Relaxed structures from a DFT study of the reaction Ge2H5* → GeH2* + GeH3* (decomposition of an adsorbed fragment; the group's GeH3 moves to a surface Si atom that is two bonds from its site, and its Ge atom bonds to a surface Si atom that is bonded to its site) at the two atoms of one dimer (Si-Ge2H5 and Si-H) on otherwise clean Si0.5Ge0.5(001)-2×1, strained to the lattice of Si (−2.0%)

They can include metastable forms and reference structures, such as a clean host or a free molecule. Learned potentials proposed many of the starting structures, and made any amorphous part.

A slab (Ge57H38Si57), relaxed in r2SCAN+rVV10 with the first 64 atoms held:
152
Lattice="15.3748 0 0 0 15.3748 0 0 0 25" pbc="T T F"
H 1.922 0.803 6.033
H 5.766 0.766 6
H 9.609 0.803 6.033
H 13.453 0.766 6
H 1.922 3.04 6.033
H 9.609 3.04 6.033
H 5.766 3.078 6
H 13.453 3.078 6
H 1.922 4.647 6.033
H 5.766 4.647 6.033
H 9.609 4.61 6
H 13.453 4.61 6
H 1.922 6.884 6.033
H 5.766 6.884 6.033
H 9.609 6.921 6
H 13.453 6.921 6
H 1.922 8.453 6
H 5.766 8.453 6
H 9.609 8.453 6
H 13.453 8.491 6.033
H 13.453 10.728 6.033
H 1.922 10.765 6
H 5.766 10.765 6
H 9.609 10.765 6
H 1.922 12.335 6.033
H 5.766 12.335 6.033
H 9.609 12.297 6
H 13.453 12.335 6.033
H 1.922 14.571 6.033
H 5.766 14.571 6.033
H 9.609 14.609 6
H 13.453 14.571 6.033
Si 1.922 1.922 7.018
Ge 5.766 1.922 7.018
Si 9.609 1.922 7.018
Ge 13.453 1.922 7.018
Si 1.922 5.766 7.018
Si 5.766 5.766 7.018
Ge 9.609 5.766 7.018
Ge 13.453 5.766 7.018
Ge 1.922 9.609 7.018
Ge 5.766 9.609 7.018
Ge 9.609 9.609 7.018
Si 13.453 9.609 7.018
Si 1.922 13.453 7.018
Si 5.766 13.453 7.018
Ge 9.609 13.453 7.018
Si 13.453 13.453 7.018
Si 0 1.922 8.424
Ge 3.844 1.922 8.424
Si 7.687 1.922 8.424
Ge 11.531 1.922 8.424
Ge 0 5.766 8.424
Si 3.844 5.766 8.424
Ge 7.687 5.766 8.424
Ge 11.531 5.766 8.424
Ge 0 9.609 8.424
Si 3.844 9.609 8.424
Si 7.687 9.609 8.424
Si 11.531 9.609 8.424
Ge 0 13.453 8.424
Ge 3.844 13.453 8.424
Si 7.687 13.453 8.424
Si 11.531 13.453 8.424
Si 7.671 0.004 9.808
Si 15.317 0.028 9.811
Ge 7.658 3.815 9.824
Si 11.618 3.832 9.802
Ge 15.34 3.815 9.839
Si 3.882 3.86 9.774
Ge 3.828 7.694 9.807
Ge 7.679 7.712 9.849
Ge 11.574 7.73 9.822
Si 15.361 7.691 9.819
Ge 3.88 11.502 9.843
Si 7.696 11.527 9.784
Si 11.536 11.526 9.799
Si 15.352 11.532 9.826
Ge 3.841 -0.001 9.882
Ge 11.521 15.351 9.88
Si 1.846 0.021 11.144
Ge 1.98 3.813 11.147
Ge 9.678 3.755 11.105
Si 1.879 7.719 11.143
Si 9.65 7.773 11.147
Si 1.901 11.511 11.12
Si 9.601 11.506 11.131
Si 9.54 15.35 11.221
Ge 5.722 3.816 11.294
Si 13.445 3.827 11.289
Ge 5.728 7.725 11.315
Ge 13.495 7.75 11.308
Ge 5.836 11.52 11.315
Ge 13.448 11.542 11.294
Ge 5.797 15.354 11.345
Si 13.459 15.371 11.293
Ge 9.726 5.77 12.365
Si 1.903 1.89 12.516
Ge 1.946 5.79 12.537
Si 1.894 9.629 12.472
Si 9.582 9.621 12.541
Ge 1.897 13.445 12.501
Si 9.562 13.399 12.509
Si 9.501 1.918 12.579
Si 13.452 1.923 12.66
Ge 5.723 5.766 12.725
Ge 13.556 5.756 12.722
Si 13.468 13.49 12.722
Ge 5.703 1.918 12.835
Ge 5.764 9.613 12.844
Si 13.438 9.641 12.783
Ge 5.802 13.422 12.852
Ge 7.857 5.808 13.821
Ge 0.031 1.864 14.045
Ge 11.477 1.936 14.034
Si 0.083 9.549 13.999
Si 3.67 9.703 14.031
Ge 11.458 13.267 14.026
Si 3.659 1.983 14.075
Si 0.119 5.924 14.117
Ge 11.545 5.887 14.064
Si 7.809 9.571 14.12
Ge 11.404 9.722 14.084
Si 3.737 13.262 14.089
Si 7.855 13.43 14.121
Si 0.031 13.569 14.07
Ge 7.726 1.853 14.234
Ge 3.79 5.637 14.223
Si 0.952 3.894 14.839
Si 2.808 7.695 14.814
Si 0.936 11.565 14.782
Si 10.589 3.932 14.865
Ge 2.839 15.294 14.889
Ge 10.436 15.286 14.872
Si 8.422 7.586 15.317
Si 10.8 7.759 15.302
Si 8.559 11.471 15.297
Ge 8.262 4.019 15.447
Si 0.578 7.774 15.523
Si 8.188 15.278 15.609
Ge 3.209 3.736 15.741
Ge 3.206 11.476 15.671
Ge 0.456 15.366 15.694
Ge 11.01 11.53 15.774
H 7.664 11.703 16.593
H 11.364 7.701 16.682
Ge 7.763 5.965 17.021
H 6.237 5.909 17.2
H 6.41 9.99 17.368
Ge 7.971 10.132 17.514
H 8.414 5.965 18.413
H 7.993 11.139 18.716

A slab (Ge57H38Si57), relaxed in r2SCAN+rVV10 with the first 64 atoms held:
152
Lattice="15.3748 0 0 0 15.3748 0 0 0 25" pbc="T T F"
H 1.922 0.803 6.033
H 5.766 0.766 6
H 9.609 0.803 6.033
H 13.453 0.766 6
H 1.922 3.04 6.033
H 9.609 3.04 6.033
H 5.766 3.078 6
H 13.453 3.078 6
H 1.922 4.647 6.033
H 5.766 4.647 6.033
H 9.609 4.61 6
H 13.453 4.61 6
H 1.922 6.884 6.033
H 5.766 6.884 6.033
H 9.609 6.922 6
H 13.453 6.922 6
H 1.922 8.453 6
H 5.766 8.453 6
H 9.609 8.453 6
H 13.453 8.491 6.033
H 13.453 10.728 6.033
H 1.922 10.765 6
H 5.766 10.765 6
H 9.609 10.765 6
H 1.922 12.335 6.033
H 5.766 12.335 6.033
H 9.609 12.297 6
H 13.453 12.335 6.033
H 1.922 14.571 6.033
H 5.766 14.571 6.033
H 9.609 14.609 6
H 13.453 14.571 6.033
Si 1.922 1.922 7.018
Ge 5.766 1.922 7.018
Si 9.609 1.922 7.018
Ge 13.453 1.922 7.018
Si 1.922 5.766 7.018
Si 5.766 5.766 7.018
Ge 9.609 5.766 7.018
Ge 13.453 5.766 7.018
Ge 1.922 9.609 7.018
Ge 5.766 9.609 7.018
Ge 9.609 9.609 7.018
Si 13.453 9.609 7.018
Si 1.922 13.453 7.018
Si 5.766 13.453 7.018
Ge 9.609 13.453 7.018
Si 13.453 13.453 7.018
Si 0 1.922 8.424
Ge 3.844 1.922 8.424
Si 7.687 1.922 8.424
Ge 11.531 1.922 8.424
Ge 0 5.766 8.424
Si 3.844 5.766 8.424
Ge 7.687 5.766 8.424
Ge 11.531 5.766 8.424
Ge 0 9.609 8.424
Si 3.844 9.609 8.424
Si 7.687 9.609 8.424
Si 11.531 9.609 8.424
Ge 0 13.453 8.424
Ge 3.844 13.453 8.424
Si 7.687 13.453 8.424
Si 11.531 13.453 8.424
Si 7.666 0.003 9.802
Si 15.314 0.028 9.814
Ge 7.667 3.813 9.827
Si 11.623 3.831 9.805
Ge 15.343 3.814 9.841
Si 3.889 3.86 9.779
Ge 3.824 7.695 9.811
Ge 7.661 7.717 9.84
Ge 11.563 7.735 9.825
Si 15.354 7.69 9.821
Ge 3.882 11.5 9.845
Si 7.698 11.525 9.784
Si 11.537 11.523 9.798
Si 15.355 11.531 9.822
Ge 3.839 0.002 9.883
Ge 11.524 15.35 9.877
Si 1.845 0.026 11.147
Ge 1.985 3.815 11.149
Ge 9.685 3.762 11.11
Si 1.874 7.714 11.144
Si 9.619 7.766 11.132
Si 1.901 11.511 11.12
Si 9.601 11.506 11.135
Si 9.536 0.001 11.201
Ge 5.796 -0.001 11.345
Si 13.457 0.002 11.299
Ge 5.733 3.814 11.302
Si 13.452 3.825 11.294
Ge 5.725 7.713 11.322
Ge 13.488 7.727 11.312
Ge 5.843 11.517 11.319
Ge 13.453 11.537 11.288
Ge 9.76 5.787 12.346
Si 1.911 1.893 12.523
Ge 1.949 5.789 12.546
Si 1.894 9.627 12.467
Si 9.584 9.614 12.545
Ge 1.9 13.447 12.497
Si 9.579 13.42 12.48
Si 9.529 1.912 12.575
Si 13.438 1.923 12.677
Ge 13.537 5.746 12.743
Ge 5.741 5.76 12.742
Si 13.483 13.481 12.713
Si 13.458 9.633 12.767
Ge 5.788 13.433 12.834
Ge 5.734 1.924 12.862
Ge 5.76 9.606 12.853
Ge 7.9 5.767 13.791
Ge 0.03 1.868 14.041
Ge 11.453 1.999 14.023
Ge 11.493 5.788 14.032
Si 0.09 9.54 14.004
Si 3.662 9.698 14.033
Ge 11.46 13.313 14.005
Si 3.672 1.99 14.082
Si 0.114 5.914 14.117
Ge 11.424 9.657 14.067
Si 3.732 13.274 14.092
Si 7.841 13.518 14.095
Si 0.036 13.568 14.071
Ge 7.78 1.885 14.249
Ge 3.799 5.632 14.233
Si 7.792 9.519 14.172
Si 2.804 7.685 14.817
Si 0.935 11.56 14.781
Si 0.952 3.89 14.851
Si 8.753 11.525 14.885
Ge 2.831 15.307 14.893
Ge 10.519 15.339 14.902
Si 10.855 3.907 15.316
Si 8.464 7.514 15.307
Si 10.847 7.69 15.282
Ge 8.422 4.03 15.413
Si 0.575 7.763 15.527
Si 8.253 15.302 15.632
Ge 3.205 11.477 15.666
Ge 11.037 11.519 15.698
Ge 0.445 15.372 15.691
Ge 3.211 3.736 15.753
H 11.397 7.682 16.669
H 6.174 5.871 17.023
Ge 7.711 5.881 16.982
H 13.517 3.81 17.097
Ge 12.013 3.811 17.382
H 11.666 2.526 18.131
H 11.69 5.008 18.272
H 8.23 5.931 18.428

A slab (Ge57H38Si57), relaxed in r2SCAN+rVV10 with the first 64 atoms held:
152
Lattice="15.3748 0 0 0 15.3748 0 0 0 25" pbc="T T F"
H 1.922 0.803 6.033
H 5.766 0.766 6
H 9.609 0.803 6.033
H 13.453 0.766 6
H 1.922 3.04 6.033
H 9.609 3.04 6.033
H 5.766 3.078 6
H 13.453 3.078 6
H 1.922 4.647 6.033
H 5.766 4.647 6.033
H 9.609 4.61 6
H 13.453 4.61 6
H 1.922 6.884 6.033
H 5.766 6.884 6.033
H 9.609 6.922 6
H 13.453 6.922 6
H 1.922 8.453 6
H 5.766 8.453 6
H 9.609 8.453 6
H 13.453 8.491 6.033
H 13.453 10.728 6.033
H 1.922 10.765 6
H 5.766 10.765 6
H 9.609 10.765 6
H 1.922 12.335 6.033
H 5.766 12.335 6.033
H 9.609 12.297 6
H 13.453 12.335 6.033
H 1.922 14.571 6.033
H 5.766 14.571 6.033
H 9.609 14.609 6
H 13.453 14.571 6.033
Si 1.922 1.922 7.018
Ge 5.766 1.922 7.018
Si 9.609 1.922 7.018
Ge 13.453 1.922 7.018
Si 1.922 5.766 7.018
Si 5.766 5.766 7.018
Ge 9.609 5.766 7.018
Ge 13.453 5.766 7.018
Ge 1.922 9.609 7.018
Ge 5.766 9.609 7.018
Ge 9.609 9.609 7.018
Si 13.453 9.609 7.018
Si 1.922 13.453 7.018
Si 5.766 13.453 7.018
Ge 9.609 13.453 7.018
Si 13.453 13.453 7.018
Si 0 1.922 8.424
Ge 3.844 1.922 8.424
Si 7.687 1.922 8.424
Ge 11.531 1.922 8.424
Ge 0 5.766 8.424
Si 3.844 5.766 8.424
Ge 7.687 5.766 8.424
Ge 11.531 5.766 8.424
Ge 0 9.609 8.424
Si 3.844 9.609 8.424
Si 7.687 9.609 8.424
Si 11.531 9.609 8.424
Ge 0 13.453 8.424
Ge 3.844 13.453 8.424
Si 7.687 13.453 8.424
Si 11.531 13.453 8.424
Si 7.665 -0.001 9.8
Si 15.315 0.029 9.814
Ge 7.672 3.818 9.843
Ge 15.318 3.817 9.849
Si 3.896 3.871 9.797
Si 11.58 3.853 9.848
Ge 3.825 7.682 9.813
Ge 7.658 7.711 9.838
Ge 11.56 7.704 9.827
Si 15.355 7.683 9.821
Si 0.004 11.534 9.813
Ge 3.881 11.51 9.831
Si 7.697 11.531 9.766
Si 11.577 11.544 9.759
Ge 11.527 15.338 9.873
Ge 3.839 15.37 9.883
Si 9.643 11.563 11.042
Si 1.845 0.026 11.147
Ge 1.971 3.814 11.143
Si 1.874 7.714 11.145
Si 9.614 7.686 11.129
Si 1.915 11.511 11.123
Ge 9.642 3.826 11.213
Si 9.539 15.334 11.19
Si 13.458 0.013 11.297
Ge 5.753 3.845 11.339
Si 13.427 3.839 11.321
Ge 5.728 7.687 11.326
Ge 13.488 7.698 11.311
Ge 5.832 11.545 11.289
Ge 13.477 11.55 11.259
Ge 5.795 15.355 11.343
Si 9.704 9.641 12.313
Si 1.912 1.895 12.522
Si 9.582 1.864 12.542
Ge 1.905 5.785 12.539
Si 1.93 9.626 12.471
Ge 1.897 13.447 12.499
Si 9.52 13.388 12.497
Ge 9.601 5.824 12.596
Si 13.426 1.925 12.692
Si 13.532 9.636 12.705
Si 13.499 13.482 12.694
Ge 5.714 1.914 12.832
Ge 5.756 5.779 12.845
Ge 13.457 5.751 12.809
Ge 5.756 9.622 12.77
Ge 5.807 13.427 12.863
Si 7.928 9.644 13.752
Ge 11.484 9.589 13.906
Ge 11.45 13.4 13.933
Ge 0.03 1.879 14.036
Si 0.121 9.552 13.994
Si 3.702 9.702 14.041
Ge 7.782 1.775 14.146
Si 3.67 1.993 14.086
Ge 11.46 2.068 14.076
Si 0.08 5.926 14.127
Si 3.733 13.277 14.088
Si 0.034 13.578 14.078
Ge 3.744 5.635 14.222
Ge 11.425 5.738 14.191
Si 7.843 13.434 14.181
Ge 7.748 5.922 14.279
Si 0.941 3.904 14.849
Si 2.799 7.702 14.821
Si 0.945 11.575 14.782
Ge 10.52 0.014 14.915
Ge 2.829 15.307 14.889
Ge 8.753 3.835 15.031
Si 10.856 7.774 15.293
Si 8.473 8.001 15.322
Si 8.401 11.37 15.254
Ge 10.835 11.474 15.281
Si 0.571 7.78 15.526
Si 8.248 15.278 15.636
Ge 0.445 0.011 15.69
Si 11.054 3.852 15.662
Ge 3.216 11.485 15.667
Ge 3.196 3.741 15.755
H 11.426 7.926 16.664
H 6.134 9.666 16.917
Ge 7.671 9.701 16.898
H 13.455 11.358 17.181
Ge 11.956 11.542 17.418
H 11.721 12.897 18.079
H 8.169 9.727 18.349
H 11.457 10.436 18.34
